Relaxed structures from a DFT study of the aqueous cleavage of the Si-Si bond of SiH(OSiH3)2-SiH3 (a cluster model of silicon's native oxide) by HF; 3 further explicit waters

They can include metastable forms and fragments. Learned potentials proposed many of the starting structures.

The reactants' complex (1 F, 17 H, 5 O and 4 Si atoms, singlet), relaxed in B3LYP-D4 in a continuum of water:
27
pbc="F F F"
Si -2.498 1.675 -0.696
O -1.265 0.563 -0.59
Si -0.878 -0.868 0.15
O 0.379 -0.576 1.178
Si 0.74 0.4 2.475
Si -2.717 -1.723 1.341
F 2.885 1.646 -0.171
O 2.961 -1.184 -0.162
O 1.182 1.431 -1.874
O 2.023 -0.972 -2.762
H -3.007 1.686 -2.085
H -3.576 1.286 0.243
H -1.952 3.003 -0.339
H -0.357 -1.779 -0.889
H 2.168 0.2 2.794
H 0.472 1.813 2.126
H -0.106 0.003 3.627
H -3.887 -1.889 0.441
H -2.346 -3.046 1.908
H -3.08 -0.805 2.451
H 2.147 1.588 -0.878
H 2.133 -1.259 0.346
H 3.164 -0.229 -0.108
H 0.323 1.245 -1.446
H 1.432 0.573 -2.316
H 2.372 -1.192 -1.863
H 1.288 -1.589 -2.902

The products' complex (1 F, 17 H, 5 O and 4 Si atoms, singlet), relaxed in B3LYP-D4 in a continuum of water:
27
pbc="F F F"
Si 2.025 0.988 -1.309
O 0.718 0.008 -1.137
Si -0.319 -1.215 -1.198
O -0.809 -1.673 0.27
Si -1.863 -1.522 1.534
Si 2.182 -1.784 1.95
F 0.487 -2.488 -1.793
O 0.04 2.179 1.456
O -1.527 2.324 -2.665
O -1.977 1.236 -0.17
H 2.907 0.443 -2.369
H 1.554 2.338 -1.696
H 2.767 1.053 -0.031
H -1.425 -0.967 -2.123
H -3.239 -1.308 1.033
H -1.451 -0.406 2.411
H -1.806 -2.793 2.292
H 3.449 -1.825 2.723
H 1.282 -2.862 2.427
H 2.48 -1.978 0.512
H -1.438 1.598 -3.303
H 0.504 1.389 1.77
H 1.53 -0.469 2.155
H -0.662 2.763 -2.679
H -1.856 1.648 -1.059
H -0.686 1.828 0.887
H -2.867 1.494 0.112

An intermediate (1 F, 17 H, 5 O and 4 Si atoms, singlet), relaxed in B3LYP-D4 in a continuum of water:
27
pbc="F F F"
Si 0.843 -1.029 -1.835
O -0.123 0.135 -1.162
Si -1.229 -0.094 0.315
O 0.044 -0.882 1.115
Si 0.046 -1.967 2.365
Si -2.799 -1.381 -0.881
F -2.267 -0.273 1.727
O 2.3 0.768 1.325
O 0.34 2.487 -1.722
O 1.764 3.167 0.233
H 0.985 -0.735 -3.282
H 2.192 -1.043 -1.218
H 0.218 -2.363 -1.659
H -1.295 1.38 0.437
H 1.395 -2.582 2.383
H -0.193 -1.302 3.668
H -0.971 -3.023 2.15
H -2.955 -2.734 -0.271
H -4.14 -0.731 -0.811
H -2.489 -1.582 -2.324
H 0.904 2.835 -0.907
H 1.532 0.171 1.181
H 3.035 0.347 0.854
H 0.101 1.454 -1.499
H -0.49 2.994 -1.753
H 1.283 3.689 0.895
H 1.97 2.295 0.675

An intermediate (1 F, 17 H, 5 O and 4 Si atoms, singlet), relaxed in B3LYP-D4 in a continuum of water:
27
pbc="F F F"
Si 2.058 0.613 -1.54
O 0.739 -0.377 -1.593
Si -0.225 -1.63 -1.34
O -1.274 -1.308 -0.127
Si -1.896 -2.061 1.235
Si 1.744 -0.714 2.105
F -1.13 -1.782 -2.669
O 0.107 2.053 1.644
O -1.217 2.492 -2.301
O -1.645 1.456 0.034
H 1.699 1.867 -0.849
H 3.169 -0.071 -0.844
H 2.448 0.909 -2.939
H 0.47 -2.902 -1.146
H -3.354 -2.207 1.039
H -1.612 -1.193 2.396
H -1.254 -3.385 1.384
H 1.424 -1.855 1.144
H 3.259 -0.887 2.109
H 1.456 -1.475 3.396
H -0.983 1.808 -2.949
H 0.672 1.198 1.802
H -0.291 2.258 2.506
H -0.466 3.107 -2.305
H -1.583 0.477 -0.07
H -0.864 1.742 0.753
H -1.45 1.868 -0.878
